Relaxed structures from a DFT study of Si on Al's site next to interstitial H in Al2O3 (R-3c)

They can include metastable forms and reference structures, such as a clean host or a free molecule. Learned potentials proposed many of the starting structures, and made any amorphous part.

A periodic cell (Al75HO114Si, charge +2), relaxed in HSE06:
191
Lattice="4.7529 10.9763 -4.3267 7.1293 -9.6043 -4.3267 -11.8822 -1.372 -4.3267" pbc="T T T"
O -0.729 -1.483 -11.894
O 1.655 0.109 -11.888
O -0.922 1.371 -11.885
Al 0.004 -0.007 -11.056
Al -0.005 -2.742 -10.575
Al -2.385 1.365 -10.575
Al 2.385 1.368 -10.57
O -1.651 -5.375 -9.742
O -3.832 -4.125 -9.745
O 0.915 -4.111 -9.734
O -1.652 -2.853 -9.735
O 3.107 -2.863 -9.726
O -4.023 -1.259 -9.736
O 0.729 -1.258 -9.729
O 5.485 -1.262 -9.736
O -1.449 0.016 -9.71
O 3.302 -0.002 -9.731
O -4.028 1.261 -9.733
O 0.73 1.261 -9.722
O 5.481 1.262 -9.735
O -1.653 2.852 -9.727
O 3.089 2.856 -9.713
O -3.832 4.113 -9.735
O 0.918 4.122 -9.73
O -1.641 5.364 -9.716
Al -0.001 2.748 -8.963
Al -4.747 -5.493 -8.895
Al -0.005 -5.487 -8.895
Al -2.376 -1.373 -8.893
Al 2.381 -1.369 -8.895
Al 7.128 -1.344 -8.896
Al -4.763 2.742 -8.904
Al 4.751 2.744 -8.894
Al -2.377 6.861 -8.899
Al -4.749 -8.234 -8.354
Al -2.377 -4.113 -8.413
Al 2.344 -4.097 -8.411
Al -4.756 -0.005 -8.417
Al 0.01 -0.009 -8.412
Al 4.752 0 -8.414
Al 9.509 -0.001 -8.409
Al -2.394 4.113 -8.42
Al 2.384 4.133 -8.42
Al -4.751 8.23 -8.413
O -0.916 -9.601 -7.566
O -3.1 -8.346 -7.554
O -5.483 -6.75 -7.564
O -0.725 -6.747 -7.571
O -3.3 -5.49 -7.574
O 1.461 -5.484 -7.574
O 4.052 -4.252 -7.586
O -5.486 -4.236 -7.581
O -0.728 -4.225 -7.572
O -3.103 -2.629 -7.573
O 1.646 -2.624 -7.565
O 6.399 -2.636 -7.576
O -5.673 -1.377 -7.576
O -0.922 -1.356 -7.561
O 3.829 -1.372 -7.567
O 8.58 -1.379 -7.58
O -3.105 -0.108 -7.569
O 1.647 -0.101 -7.566
O 6.4 -0.116 -7.571
O -5.473 1.482 -7.568
O 4.021 1.483 -7.571
O 8.779 1.483 -7.569
O -3.283 2.746 -7.557
O 6.206 2.741 -7.573
O -5.482 4.001 -7.581
O 4.016 4 -7.568
O 8.779 4.005 -7.577
O -7.859 5.598 -7.574
O -3.098 5.592 -7.561
O 1.644 5.596 -7.574
O -5.676 6.862 -7.573
O -0.922 6.859 -7.576
O -3.102 8.118 -7.57
O -0.708 1.535 -7.517
O 1.409 2.746 -7.533
O -0.703 3.964 -7.534
Al 0.002 5.512 -6.759
Al -7.138 -6.859 -6.733
Al -2.369 -6.854 -6.733
Al 2.361 -6.863 -6.734
Al -4.753 -2.744 -6.737
Al -0.008 -2.739 -6.726
Al 4.753 -2.744 -6.731
Al 9.51 -2.743 -6.732
Al -7.124 1.368 -6.725
Al -2.401 1.356 -6.732
Al 2.398 1.359 -6.726
Al 7.127 1.369 -6.732
Al -4.767 5.493 -6.744
Al 4.753 5.485 -6.733
Al -2.372 9.606 -6.732
Al -4.754 -5.478 -6.253
Al -4.774 2.74 -6.268
Si 0.021 2.746 -6.343
Al 4.757 2.741 -6.251
Al -2.382 6.873 -6.257
Al 2.394 6.863 -6.26
Al 2.373 -9.603 -6.248
Al -0.002 -5.482 -6.248
Al 4.693 -5.512 -6.203
Al -7.122 -1.374 -6.247
Al -2.379 -1.37 -6.248
Al 2.373 -1.379 -6.247
Al 7.134 -1.37 -6.245
Al -9.486 2.744 -6.244
Al 7.123 6.861 -6.246
O 5.501 -4.045 -5.455
O 0.843 1.456 -5.467
O 0.716 4.131 -5.475
O 3.111 -8.111 -5.422
O 0.915 -6.861 -5.411
O 5.684 -6.855 -5.415
O -1.652 -5.596 -5.409
O 3.08 -5.602 -5.408
O 7.87 -5.617 -5.4
O -8.775 -4.009 -5.409
O -4.025 -3.999 -5.413
O 0.723 -3.995 -5.408
O 3.304 -2.758 -5.416
O -6.205 -2.747 -5.412
O -1.456 -2.732 -5.405
O -8.776 -1.486 -5.411
O -4.023 -1.473 -5.408
O 0.725 -1.465 -5.407
O 5.478 -1.498 -5.411
O -6.393 0.115 -5.409
O -1.651 0.145 -5.402
O 3.074 0.123 -5.399
O -8.584 1.366 -5.404
O -3.794 1.409 -5.395
O 5.67 1.366 -5.41
O -6.405 2.633 -5.411
O 3.098 2.618 -5.406
O -1.515 2.715 -5.422
O -4.064 4.23 -5.432
O 5.474 4.224 -5.41
O -1.443 5.486 -5.401
O 3.286 5.478 -5.413
O 0.731 6.734 -5.42
O 5.475 6.744 -5.41
O 3.104 8.345 -5.409
O 0.923 9.608 -5.409
Al 4.75 -8.237 -4.562
Al -2.377 -4.106 -4.575
Al 2.363 -4.11 -4.558
Al -4.752 0.004 -4.567
Al -0.004 0.011 -4.565
Al 4.756 -0.006 -4.567
Al 2.394 4.1 -4.566
Al -2.484 4.177 -4.631
Al 4.753 8.227 -4.566
Al -9.488 -0.011 -4.55
Al 2.368 -6.864 -4.081
Al -4.753 -2.736 -4.093
Al -0.003 -2.737 -4.084
Al 4.748 -2.743 -4.085
Al -2.38 1.344 -4.052
Al -7.127 1.375 -4.086
Al 2.409 1.377 -4.062
H -0.659 3.408 -4.088
Al 4.75 5.488 -4.09
Al 0.04 5.581 -4.121
O 3.835 -4.118 -3.252
O 4.022 -1.258 -3.253
O 1.447 0.019 -3.262
O -5.47 1.265 -3.254
O -3.062 2.883 -3.271
O -0.771 4.043 -3.339
O 1.646 5.367 -3.275
O 1.647 -5.375 -3.244
O -0.924 -4.115 -3.247
O -3.107 -2.859 -3.244
O 1.648 -2.85 -3.247
O -5.478 -1.257 -3.245
O -0.732 -1.247 -3.245
O -3.298 -0.002 -3.239
O -0.72 1.288 -3.238
O 4.038 1.259 -3.241
O 1.654 2.839 -3.235
O 3.829 4.11 -3.247
Al -2.382 -1.379 -2.398
Al 2.38 -1.37 -2.406
Al 0.081 2.666 -2.273
Al -0.005 -0.032 -1.913
O 0.926 -1.379 -1.085
O -1.648 -0.11 -1.079
O 0.733 1.45 -1.046

A periodic cell (Al75HO114Si), relaxed in HSE06:
191
Lattice="4.7529 10.9763 -4.3267 7.1293 -9.6043 -4.3267 -11.8822 -1.372 -4.3267" pbc="T T T"
O -0.729 -1.476 -11.896
O 1.656 0.115 -11.896
O -0.927 1.37 -11.898
Al 0.003 0.005 -11.055
Al 0.018 -2.747 -10.577
Al -2.389 1.353 -10.572
Al 2.377 1.376 -10.58
O -3.827 -1.344 -9.761
O -1.64 -5.395 -9.743
O -3.818 -4.132 -9.731
O 0.931 -4.124 -9.738
O -1.601 -2.892 -9.721
O 3.104 -2.853 -9.728
O 0.742 -1.257 -9.736
O 5.472 -1.255 -9.734
O -1.427 0.006 -9.73
O 3.305 0.024 -9.707
O -4.04 1.24 -9.744
O 0.734 1.268 -9.74
O 5.483 1.267 -9.715
O -1.662 2.846 -9.737
O 3.105 2.865 -9.724
O -3.845 4.109 -9.739
O 0.915 4.114 -9.742
O -1.656 5.366 -9.732
Al -4.748 -5.5 -8.898
Al 0.006 -5.497 -8.903
Al -2.297 -1.402 -8.885
Al 2.384 -1.369 -8.888
Al 7.127 -1.372 -8.885
Al -4.778 2.717 -8.917
Al -0.017 2.742 -8.9
Al 4.755 2.741 -8.925
Al -2.376 6.851 -8.883
Al -4.755 -8.241 -8.416
Al -2.37 -4.129 -8.412
Al 2.377 -4.116 -8.414
Al -4.719 -0.108 -8.42
Al 0.013 0.011 -8.417
Al 4.767 0.009 -8.39
Al 9.494 0.001 -8.405
Al -2.395 4.108 -8.415
Al 2.332 4.131 -8.431
Al -4.748 8.236 -8.412
O -0.916 -9.601 -7.565
O -3.099 -8.345 -7.574
O -5.48 -6.764 -7.568
O -0.723 -6.756 -7.575
O -3.291 -5.5 -7.573
O 1.456 -5.493 -7.572
O -5.471 -4.252 -7.558
O -0.72 -4.238 -7.568
O 4.02 -4.233 -7.569
O 1.657 -2.626 -7.572
O 6.399 -2.639 -7.567
O -0.895 -1.372 -7.571
O 3.841 -1.355 -7.554
O 8.596 -1.393 -7.591
O -3.084 -0.132 -7.56
O 1.657 -0.1 -7.572
O 6.428 -0.13 -7.61
O -5.482 1.458 -7.617
O -0.732 1.484 -7.572
O 8.761 1.49 -7.577
O -3.307 2.734 -7.578
O 1.425 2.751 -7.604
O -5.492 3.997 -7.592
O -0.745 4.007 -7.575
O 8.762 4.003 -7.569
O -7.853 5.612 -7.572
O -3.113 5.598 -7.574
O 1.641 5.607 -7.57
O -5.671 6.866 -7.567
O -0.93 6.858 -7.562
O -3.111 8.123 -7.559
O -3.075 -2.658 -7.542
O -5.648 -1.424 -7.484
O 4.03 1.569 -7.518
O 6.128 2.782 -7.493
O 4.011 4.052 -7.536
Al -7.122 1.365 -6.771
Al -7.132 -6.872 -6.728
Al -2.374 -6.861 -6.742
Al 2.373 -6.861 -6.727
Al -4.729 -2.776 -6.703
Al 4.761 -2.757 -6.718
Al 0.01 -2.746 -6.733
Al 9.51 -2.741 -6.727
Al 7.115 1.341 -6.699
Al -2.383 1.364 -6.734
Al 2.342 1.392 -6.736
Al -4.756 5.48 -6.735
Al -0.016 5.49 -6.726
Al 4.762 5.622 -6.729
Al -2.378 9.601 -6.72
Al -4.761 -5.499 -6.253
Al -0.003 -5.481 -6.257
Al -9.5 2.737 -6.258
Al -4.753 2.734 -6.269
Al -0.017 2.755 -6.254
Si 4.605 2.966 -6.304
Al 2.378 -9.606 -6.249
Al 4.748 -5.503 -6.248
Al -7.101 -1.387 -6.243
Al -2.376 -1.374 -6.244
Al 2.387 -1.359 -6.244
Al 7.144 -1.356 -6.218
Al -2.384 6.865 -6.242
Al 2.347 6.89 -6.246
Al 7.144 6.879 -6.248
O 2.963 2.773 -5.546
O 5.459 4.391 -5.504
O 3.077 -8.121 -5.385
O 0.907 -6.854 -5.392
O 5.669 -6.871 -5.408
O -1.647 -5.601 -5.397
O 3.095 -5.604 -5.408
O 7.86 -5.609 -5.414
O -8.773 -3.995 -5.404
O -4.024 -4.019 -5.398
O 0.727 -3.996 -5.415
O 5.478 -4.046 -5.399
O -6.206 -2.762 -5.377
O -1.446 -2.736 -5.407
O 3.292 -2.746 -5.41
O 5.486 -1.582 -5.39
O -8.764 -1.479 -5.413
O -4.012 -1.495 -5.38
O 0.735 -1.47 -5.409
O -6.398 0.111 -5.409
O -1.648 0.113 -5.405
O 3.113 0.149 -5.413
O 5.96 0.888 -5.398
O -8.579 1.365 -5.425
O -3.837 1.366 -5.414
O 0.913 1.38 -5.414
O -6.399 2.626 -5.428
O -1.659 2.632 -5.41
O -4.029 4.221 -5.416
O 0.688 4.249 -5.409
O -1.476 5.493 -5.405
O 3.277 5.546 -5.407
O 0.708 6.755 -5.412
O 5.482 6.824 -5.419
O 3.102 8.363 -5.413
O 0.921 9.607 -5.413
H 5.022 2.343 -5.133
Al 4.742 -8.233 -4.56
Al -2.376 -4.103 -4.567
Al 2.374 -4.107 -4.573
Al 4.776 -0.068 -4.564
Al -9.499 0 -4.573
Al -4.751 -0.004 -4.567
Al -0.001 0.012 -4.567
Al -2.386 4.115 -4.568
Al 2.333 4.173 -4.569
Al 4.747 8.269 -4.563
Al 2.362 -6.845 -4.071
Al 4.764 -2.773 -4.08
Al -4.762 -2.743 -4.072
Al 0.006 -2.716 -4.097
Al -7.124 1.367 -4.105
Al -2.378 1.373 -4.09
Al 2.383 1.376 -4.094
Al -0.025 5.497 -4.082
Al 4.74 5.523 -4.096
O 1.642 -5.339 -3.265
O -0.933 -4.077 -3.26
O 1.653 -2.837 -3.25
O 4.041 1.257 -3.281
O 1.653 2.859 -3.259
O 3.832 4.118 -3.284
O 3.832 -4.121 -3.239
O -3.11 -2.849 -3.239
O -5.485 -1.255 -3.234
O 4.031 -1.275 -3.246
O -0.726 -1.246 -3.244
O -3.3 0.01 -3.239
O 1.46 0.012 -3.25
O -5.485 1.262 -3.24
O -0.727 1.267 -3.248
O -3.111 2.849 -3.242
O -0.928 4.111 -3.246
O 1.638 5.379 -3.246
Al -2.376 -1.36 -2.398
Al 2.382 -1.358 -2.405
Al 0.002 2.747 -2.407
Al -0.003 0.01 -1.923
O 0.927 -1.349 -1.078
O -1.652 -0.102 -1.081
O 0.732 1.486 -1.083

A periodic cell (Al75HO114Si, charge -1, net moment 1 μB), relaxed in HSE06:
191
Lattice="4.7529 10.9763 -4.3267 7.1293 -9.6043 -4.3267 -11.8822 -1.372 -4.3267" pbc="T T T"
O -0.728 -1.491 -11.89
O 1.642 0.112 -11.903
O -0.921 1.378 -11.892
Al -0.001 0.001 -11.064
Al 0.001 -2.743 -10.577
Al -2.375 1.371 -10.581
Al 2.38 1.372 -10.579
O -1.648 -5.372 -9.736
O -3.834 -4.118 -9.733
O 0.919 -4.115 -9.734
O -1.646 -2.857 -9.741
O 3.101 -2.853 -9.735
O -4.028 -1.263 -9.728
O 0.735 -1.263 -9.736
O 5.453 -1.293 -9.682
O -1.437 -0.003 -9.75
O 3.286 -0.003 -9.731
O 5.474 1.247 -9.718
O -4.023 1.26 -9.728
O 0.734 1.26 -9.736
O -1.647 2.855 -9.733
O 3.107 2.857 -9.735
O -3.833 4.12 -9.741
O 0.922 4.107 -9.737
O -1.654 5.375 -9.736
Al -4.759 -5.491 -8.894
Al 0.003 -5.496 -8.886
Al -2.37 -1.37 -8.918
Al 2.382 -1.371 -8.891
Al 7.129 -1.353 -8.904
Al -4.759 2.749 -8.918
Al 0.004 2.741 -8.894
Al 4.768 2.734 -8.904
Al -2.373 6.867 -8.886
Al -4.759 -8.239 -8.415
Al -2.373 -4.122 -8.419
Al 2.38 -4.119 -8.413
Al -4.754 0 -8.363
Al 0.009 -0.005 -8.422
Al 4.762 0.004 -8.411
Al 9.497 0.006 -8.411
Al -2.374 4.122 -8.419
Al 2.384 4.115 -8.415
Al -4.753 8.237 -8.413
O -0.937 -9.609 -7.565
O -3.11 -8.341 -7.571
O -5.483 -6.756 -7.57
O -0.738 -6.739 -7.572
O -3.301 -5.493 -7.577
O 1.454 -5.474 -7.564
O -5.49 -4.249 -7.578
O -0.728 -4.229 -7.572
O 4.028 -4.223 -7.576
O -3.095 -2.64 -7.589
O 1.657 -2.635 -7.572
O 6.406 -2.636 -7.565
O -5.717 -1.463 -7.628
O -0.889 -1.393 -7.58
O 3.825 -1.368 -7.564
O 8.586 -1.373 -7.564
O -3.004 -0.103 -7.628
O 1.648 -0.112 -7.571
O 6.403 -0.114 -7.555
O -0.706 1.486 -7.578
O 4.023 1.482 -7.564
O 8.779 1.486 -7.555
O -5.539 1.566 -7.628
O 1.462 2.746 -7.57
O 6.205 2.744 -7.555
O -3.297 2.756 -7.589
O -5.479 4.043 -7.58
O -0.723 4.004 -7.576
O 4.019 4.002 -7.565
O 8.777 4.007 -7.564
O -7.857 5.6 -7.571
O -3.103 5.6 -7.572
O 1.648 5.594 -7.571
O -0.925 6.847 -7.572
O -5.677 6.868 -7.572
O -3.116 8.112 -7.564
O 1.566 -8.258 -7.446
Al -7.133 -6.862 -6.733
Al -2.377 -6.861 -6.732
Al 2.37 -6.854 -6.703
Al -4.749 -2.791 -6.739
Al 0.02 -2.761 -6.73
Al 4.753 -2.745 -6.738
Al 9.505 -2.74 -6.733
Al -7.173 1.391 -6.739
Al -2.339 1.399 -6.739
Al 2.379 1.37 -6.733
Al 7.129 1.372 -6.714
Al -4.749 5.514 -6.73
Al 0 5.488 -6.732
Al 4.752 5.487 -6.738
Al -2.38 9.596 -6.703
H -4.753 0 -6.595
Al 4.75 -5.492 -6.252
Al -7.178 -1.414 -6.289
Al -2.317 -1.393 -6.289
Al 2.376 -1.374 -6.25
Al 7.127 -1.374 -6.254
Al 4.752 2.746 -6.254
Al -4.766 2.807 -6.289
Al 2.374 6.863 -6.252
Al 7.127 6.861 -6.25
Al -4.756 -5.506 -6.247
Al -0.004 -5.492 -6.242
Al -9.521 2.755 -6.247
Al 0.016 2.751 -6.247
Al -2.372 6.858 -6.242
O 3.095 -8.109 -5.392
O 5.673 -6.864 -5.409
O 0.906 -6.82 -5.355
O -1.657 -5.598 -5.408
O 3.107 -5.589 -5.404
O 7.848 -5.596 -5.41
O -8.779 -4.007 -5.407
O -4.035 -4.034 -5.412
O 0.731 -4.004 -5.409
O 5.477 -4.011 -5.409
O -1.442 -2.757 -5.413
O -6.209 -2.736 -5.414
O 3.291 -2.75 -5.409
O -3.951 -1.595 -5.415
O -8.797 -1.49 -5.414
O 0.729 -1.483 -5.407
O 5.468 -1.499 -5.423
O -6.536 0.102 -5.415
O -1.656 0.107 -5.413
O 3.101 0.109 -5.414
O -8.606 1.395 -5.412
O 0.924 1.369 -5.41
O 5.672 1.375 -5.402
O -3.773 1.493 -5.415
O -6.395 2.628 -5.413
O -1.619 2.639 -5.412
O 3.103 2.635 -5.407
O -4.022 4.246 -5.414
O 0.735 4.233 -5.41
O 5.473 4.245 -5.423
O -1.454 5.481 -5.408
O 3.293 5.494 -5.409
O 0.724 6.75 -5.409
O 5.478 6.756 -5.409
O 3.111 8.336 -5.404
O 0.935 9.605 -5.392
Si -4.754 0 -5.188
Al 4.736 -8.241 -4.578
Al -2.391 -4.116 -4.567
Al 2.374 -4.122 -4.564
Al -9.499 0.012 -4.567
Al -0.008 0 -4.56
Al 4.751 -0.007 -4.591
Al -2.371 4.103 -4.567
Al 2.376 4.122 -4.567
Al 4.749 8.237 -4.564
Al 2.375 -6.871 -4.084
Al 4.743 -2.75 -4.096
Al -0.004 -2.747 -4.086
Al 2.369 1.372 -4.093
Al -0.004 5.496 -4.088
Al 4.751 5.499 -4.096
Al -4.762 -2.709 -4.036
Al -2.403 1.346 -4.036
Al -7.095 1.362 -4.036
O 3.99 -1.278 -3.253
O 4.014 1.255 -3.262
O 3.818 4.134 -3.251
O 1.655 -5.373 -3.237
O -0.919 -4.122 -3.249
O 3.831 -4.116 -3.245
O -3.093 -2.867 -3.238
O 1.642 -2.862 -3.245
O -0.715 -1.267 -3.238
O 1.454 0.001 -3.246
O -0.715 1.264 -3.245
O -3.101 2.872 -3.238
O 1.646 2.86 -3.25
O -0.917 4.119 -3.244
O 1.643 5.382 -3.243
O -5.515 -1.374 -3.12
O -3.183 0.028 -3.119
Al -2.368 -1.37 -2.377
Al 2.351 -1.382 -2.403
Al -0.001 2.745 -2.405
Al -4.753 0 -2.096
Al -0.001 0.005 -1.916
O 0.92 -1.376 -1.082
O 0.733 1.489 -1.082
O -1.607 -0.119 -1.028

A periodic cell (Al75HO114Si, charge +2), relaxed in DD-r2SCAN (32.2% exact exchange):
191
Lattice="4.7188 10.8976 -4.2966 7.0782 -9.5354 -4.2966 -11.797 -1.3622 -4.2966" pbc="T T T"
O -0.724 -1.472 -11.811
O 1.643 0.108 -11.806
O -0.915 1.361 -11.802
Al 0.004 -0.008 -10.978
Al -0.005 -2.722 -10.501
Al -2.368 1.355 -10.502
Al 2.368 1.358 -10.497
O -1.64 -5.338 -9.674
O -3.806 -4.095 -9.676
O 0.907 -4.082 -9.666
O -1.64 -2.832 -9.667
O 3.085 -2.842 -9.658
O -3.994 -1.251 -9.668
O 5.446 -1.254 -9.668
O 0.723 -1.25 -9.661
O 3.277 -0.002 -9.663
O -4 1.252 -9.665
O 0.725 1.253 -9.654
O 5.441 1.253 -9.667
O -1.641 2.83 -9.659
O -3.805 4.083 -9.667
O 0.91 4.092 -9.661
O -1.44 0.016 -9.642
O 3.067 2.834 -9.645
O -1.629 5.326 -9.649
Al -0.002 2.728 -8.899
Al -4.713 -5.453 -8.831
Al -0.005 -5.448 -8.832
Al -2.36 -1.363 -8.83
Al 2.364 -1.36 -8.832
Al 7.077 -1.334 -8.833
Al -4.729 2.722 -8.841
Al 4.717 2.724 -8.831
Al -2.36 6.812 -8.836
Al -2.36 -4.084 -8.355
Al 2.328 -4.069 -8.353
Al -4.723 -0.005 -8.359
Al 0.009 -0.009 -8.354
Al 4.717 0 -8.356
Al 9.441 -0.002 -8.351
Al -2.377 4.083 -8.362
Al 2.367 4.102 -8.362
Al -4.717 8.17 -8.355
Al -4.715 -8.175 -8.296
O -0.909 -9.532 -7.513
O -3.079 -8.285 -7.501
O -5.445 -6.702 -7.511
O -0.72 -6.7 -7.518
O -3.276 -5.451 -7.521
O 1.452 -5.446 -7.521
O -5.447 -4.205 -7.528
O -0.724 -4.195 -7.519
O 4.024 -4.221 -7.534
O -3.081 -2.611 -7.52
O 1.634 -2.607 -7.512
O 6.353 -2.618 -7.523
O -5.632 -1.367 -7.523
O 3.802 -1.363 -7.514
O 8.519 -1.37 -7.527
O -0.915 -1.347 -7.508
O -3.083 -0.107 -7.516
O 1.634 -0.1 -7.513
O 6.353 -0.114 -7.519
O -5.435 1.471 -7.515
O -0.702 1.522 -7.465
O 3.992 1.472 -7.518
O 8.715 1.471 -7.516
O -3.259 2.726 -7.505
O 1.399 2.727 -7.48
O 6.162 2.721 -7.52
O -0.699 3.935 -7.48
O -5.443 3.973 -7.528
O 3.986 3.972 -7.514
O 8.715 3.976 -7.524
O -7.803 5.557 -7.521
O -3.076 5.551 -7.508
O 1.631 5.554 -7.521
O -5.635 6.813 -7.52
O -0.915 6.809 -7.523
O -3.08 8.06 -7.517
Al -7.087 -6.81 -6.685
Al -2.352 -6.805 -6.685
Al 2.345 -6.814 -6.686
Al -4.719 -2.725 -6.689
Al -0.008 -2.72 -6.679
Al 4.718 -2.724 -6.683
Al 9.441 -2.723 -6.684
Al -2.384 1.347 -6.684
Al 2.38 1.349 -6.679
Al -7.074 1.358 -6.678
Al 7.075 1.36 -6.684
Al 4.718 5.446 -6.685
Al -4.733 5.453 -6.695
Al 0.001 5.472 -6.711
Al -2.355 9.537 -6.684
Si 0.019 2.725 -6.299
Al 2.356 -9.534 -6.205
Al 4.66 -5.472 -6.161
Al -4.72 -5.44 -6.21
Al -0.002 -5.443 -6.205
Al -7.072 -1.364 -6.204
Al -2.362 -1.361 -6.205
Al 2.356 -1.369 -6.204
Al 7.082 -1.36 -6.202
Al -9.419 2.724 -6.201
Al -4.74 2.72 -6.224
Al 4.723 2.722 -6.208
Al -2.365 6.823 -6.213
Al 2.376 6.814 -6.217
Al 7.072 6.812 -6.204
O 3.089 -8.054 -5.384
O 0.908 -6.812 -5.373
O 5.642 -6.806 -5.377
O -1.64 -5.556 -5.371
O 3.059 -5.562 -5.37
O 7.814 -5.576 -5.362
O -8.712 -3.981 -5.371
O -3.996 -3.972 -5.375
O 0.718 -3.968 -5.37
O 5.462 -4.016 -5.416
O -6.162 -2.727 -5.374
O -1.446 -2.713 -5.367
O 3.279 -2.738 -5.378
O -8.713 -1.475 -5.373
O -3.994 -1.462 -5.371
O 0.72 -1.454 -5.369
O 5.439 -1.486 -5.373
O -6.347 0.114 -5.371
O -1.639 0.142 -5.365
O 3.052 0.121 -5.361
O -8.524 1.356 -5.366
O -3.769 1.398 -5.357
O 0.836 1.446 -5.427
O 5.628 1.356 -5.372
O -6.36 2.615 -5.373
O 3.075 2.6 -5.368
O -1.507 2.693 -5.388
O 0.708 4.099 -5.434
O -4.033 4.198 -5.393
O 5.434 4.192 -5.372
O -1.433 5.445 -5.363
O 3.261 5.439 -5.375
O 0.726 6.686 -5.382
O 5.435 6.696 -5.372
O 3.082 8.284 -5.371
O 0.915 9.539 -5.371
Al -2.464 4.142 -4.597
Al 4.716 -8.178 -4.529
Al -2.36 -4.077 -4.542
Al 2.345 -4.081 -4.525
Al -9.42 -0.011 -4.517
Al -4.718 0.003 -4.534
Al -0.004 0.01 -4.533
Al 4.721 -0.006 -4.534
Al 2.376 4.071 -4.533
Al 4.719 8.168 -4.533
Al 2.35 -6.814 -4.054
Al -4.719 -2.717 -4.065
Al -0.003 -2.718 -4.056
Al 4.714 -2.723 -4.057
Al -7.076 1.364 -4.058
H -0.639 3.387 -4.051
Al 4.716 5.449 -4.062
Al 0.039 5.542 -4.092
Al -2.363 1.334 -4.026
Al 2.39 1.367 -4.036
O -0.768 4.015 -3.313
O 1.633 5.329 -3.251
O 1.635 -5.338 -3.221
O -0.917 -4.087 -3.224
O 3.808 -4.089 -3.229
O -3.085 -2.838 -3.221
O 1.635 -2.83 -3.224
O -5.44 -1.249 -3.223
O -0.728 -1.238 -3.223
O 3.992 -1.25 -3.23
O -3.273 -0.003 -3.217
O 1.437 0.019 -3.239
O -5.432 1.257 -3.231
O -0.715 1.28 -3.215
O 4.007 1.25 -3.218
O 1.638 2.818 -3.213
O -3.04 2.86 -3.247
O 3.802 4.08 -3.224
Al -2.365 -1.369 -2.38
Al 2.362 -1.36 -2.389
Al 0.079 2.646 -2.255
Al -0.005 -0.031 -1.901
O 0.918 -1.37 -1.077
O -1.636 -0.108 -1.071
O 0.727 1.439 -1.039
